Relaxed point defects in Ag2Te3S (P21/c)

Each is one defect in a periodic cell, named by the atoms that it adds and removes. Nearby atoms may have rearranged, and its site needn't be the most stable one. Unless it was free, the lattice is the bulk crystal's, which may come from another functional.

S in place of one Ag atom (Ag15S9Te24, charge -1), loosely relaxed in r2SCAN:
48
Lattice="8.1257 -7.2484 -0.0454 8.1257 7.2484 -0.0454 -0.2803 0 12.6674" pbc="T T T"
Te 13.871 -1.611 -0.073
Te 8.497 -1.503 0.406
Te 8.865 5.723 0.467
Te 5.548 -1.402 0.56
Ag 11.102 -4.456 1.757
Ag 7.283 -4.893 1.948
Ag 11.072 2.791 1.923
Ag 7.235 2.53 1.986
S 9.008 -2.97 2.259
S 9.097 4.305 2.432
Te 5.169 4.381 2.373
Te 5.206 -3.095 2.689
Te 11.077 0.55 3.681
Te 2.924 0.682 3.711
S 7.199 0.71 3.8
S 15.327 0.702 3.86
Ag 8.928 -1.223 4.08
Ag 8.956 6.077 4.172
Ag 13.347 -0.911 4.343
Ag 5.166 -0.8 4.401
Te 7.541 2.098 5.729
Te 7.566 -5.091 5.776
Te 10.468 2.189 5.782
Te 2.415 2.138 5.959
Te 5.563 -2.195 6.74
Te 8.505 -2.148 6.715
Te 5.532 4.957 6.738
Te 8.471 5.051 6.753
Ag 2.809 0.198 7.825
Ag 10.975 0.907 8.153
Ag 6.982 -6.115 8.283
Ag 7.246 1.215 8.396
S 8.908 -0.724 8.607
S 8.771 6.489 8.67
Te 13.104 -0.692 8.831
Te 5.129 -0.67 8.968
Te 10.914 3.019 10.029
S 6.932 -4.489 10.241
S 6.969 2.888 10.21
Te 11.038 -3.69 10.401
Ag 8.36 -2.449 10.37
Ag 8.715 4.732 10.507
Ag 5.075 -2.788 10.87
S 11.062 -1.764 11.865
Te 7.447 -5.976 12.102
Te 2.308 1.467 12.056
Te 7.396 1.514 12.102
Te 10.339 1.529 12.221

S in place of one Te atom (Ag16S9Te23, charge -2), loosely relaxed in r2SCAN:
48
Lattice="8.1257 -7.2484 -0.0454 8.1257 7.2484 -0.0454 -0.2803 0 12.6674" pbc="T T T"
Te 13.758 -1.214 0.377
Te 8.567 -1.015 0.399
Te 5.452 -1.22 0.46
Te 8.816 5.738 0.453
Ag 10.957 -4.401 1.739
Ag 7.153 2.468 1.674
Ag 10.996 2.619 1.758
Ag 7.268 -4.7 1.997
S 8.987 -2.754 2.12
S 9.02 4.205 2.315
Te 5.074 -3.016 2.498
Te 5.116 4.291 2.477
Te 11.004 0.546 3.737
Te 2.86 0.657 3.655
S 15.286 0.733 3.816
S 7.132 0.803 3.777
Ag 8.784 -1.208 4.102
Ag 8.877 6.025 4.092
Ag 5.169 -0.822 4.307
Ag 13.299 -0.89 4.362
Te 7.518 -5.134 5.8
Te 7.482 2.11 5.762
Te 10.426 2.208 5.832
Te 2.35 2.177 5.881
Te 5.449 -2.166 6.703
Te 8.415 -2.146 6.752
Te 5.537 5.021 6.772
Te 8.486 5.056 6.818
Ag 10.835 0.874 8.182
Ag 2.612 0.867 8.297
Ag 7.22 -6.099 8.494
S 8.809 -0.698 8.633
Ag 7.055 1.157 8.612
Te 13.113 -0.591 8.842
S 8.861 6.372 8.803
Te 4.91 -0.642 8.915
Te 10.824 -4.118 10.025
Te 10.988 2.822 10.183
S 7.022 -4.32 10.309
S 6.856 2.809 10.465
Ag 8.686 -2.305 10.665
Ag 8.829 4.491 10.681
Ag 4.988 -2.731 10.85
Ag 4.974 4.55 10.821
Te 7.415 -5.838 12.145
Te 2.318 1.399 12.122
S 6.768 1.481 12.068
Te 10.889 0.975 12.253

S in place of one Te atom (Ag16S9Te23, charge -4), loosely relaxed in r2SCAN:
48
Lattice="8.1257 -7.2484 -0.0454 8.1257 7.2484 -0.0454 -0.2803 0 12.6674" pbc="T T T"
Te 13.766 -1.279 0.383
Te 5.454 -1.226 0.413
Te 8.566 -1.025 0.423
Te 8.768 5.713 0.472
Ag 10.884 -4.463 1.847
Ag 7.184 2.369 1.787
Ag 10.909 2.616 1.824
Ag 7.312 -4.716 2.102
S 8.987 -2.704 2.184
S 8.99 4.26 2.385
Te 5.064 -3.04 2.455
Te 5.106 4.227 2.483
Te 11.058 0.605 3.836
Te 2.926 0.655 3.788
S 7.105 0.733 3.878
S 15.256 0.713 3.881
Ag 8.897 -1.162 4.263
Ag 8.954 6.111 4.287
Ag 5.178 -0.954 4.382
Ag 13.298 -0.97 4.403
Te 7.222 -4.957 5.797
Te 7.311 2.222 5.781
Te 2.655 2.442 5.909
Te 10.652 2.417 5.891
Te 5.141 -2.45 6.688
Te 8.734 -2.312 6.782
Te 5.317 4.815 6.758
Te 8.633 4.968 6.827
Ag 2.609 0.946 8.219
Ag 10.83 0.952 8.189
Ag 7.086 -6.152 8.305
Ag 6.974 1.128 8.373
S 8.845 -0.672 8.59
S 0.729 -0.814 8.8
Te 4.859 -0.66 8.796
Te 13.056 -0.645 8.79
Te 10.807 -4.106 10.065
S 7.026 -4.348 10.238
Te 10.974 2.881 10.21
S 6.854 2.73 10.402
Ag 8.664 -2.249 10.61
Ag 8.751 4.532 10.594
Ag 5.041 -2.688 10.76
Ag 5.031 4.527 10.781
Te 7.38 -5.787 12.13
S 6.769 1.469 12.074
Te 2.264 1.399 12.176
Te 10.881 1.022 12.284

S in place of one Te atom (Ag16S9Te23, charge -1, atomic moments summing to 0.7 μB), loosely relaxed in r2SCAN:
48
Lattice="8.1257 -7.2484 -0.0454 8.1257 7.2484 -0.0454 -0.2803 0 12.6674" pbc="T T T"
Te 5.517 -1.295 0.385
Te 13.842 -1.302 0.386
Te 8.53 -1.114 0.415
Te 8.74 5.736 0.466
Ag 10.911 -4.392 1.778
Ag 7.184 2.452 1.783
Ag 10.984 2.662 1.775
Ag 7.266 -4.68 2.065
S 8.969 -2.746 2.172
S 9.004 4.242 2.339
Te 5.06 -2.959 2.512
Te 5.105 4.27 2.499
Te 11.02 0.587 3.733
Te 2.853 0.671 3.692
S 15.273 0.73 3.822
S 7.133 0.805 3.825
Ag 8.818 -1.168 4.139
Ag 8.88 6.04 4.139
Ag 5.153 -0.793 4.343
Ag 13.287 -0.898 4.361
Te 7.502 -5.133 5.799
Te 10.443 -5.045 5.828
Te 7.497 2.13 5.796
Te 10.443 2.224 5.831
Te 5.453 -2.159 6.715
Te 8.407 -2.162 6.743
Te 5.551 5.001 6.766
Te 8.493 5.05 6.826
Ag 10.834 0.85 8.161
Ag 2.628 0.875 8.266
Ag 7.191 -6.137 8.442
S 8.82 -0.728 8.623
Ag 7.086 1.158 8.562
Te 13.099 -0.627 8.834
S 8.871 6.395 8.79
Te 4.921 -0.627 8.889
Te 10.856 -4.148 10.026
Te 10.909 2.838 10.111
S 7.021 -4.329 10.228
S 6.922 2.761 10.486
Ag 8.679 -2.338 10.618
Ag 8.791 4.531 10.636
Ag 4.982 -2.782 10.745
Ag 5.036 4.517 10.776
Te 7.387 -5.754 12.131
S 6.905 1.5 12.117
Te 10.84 1.077 12.225
Te 2.234 1.396 12.158
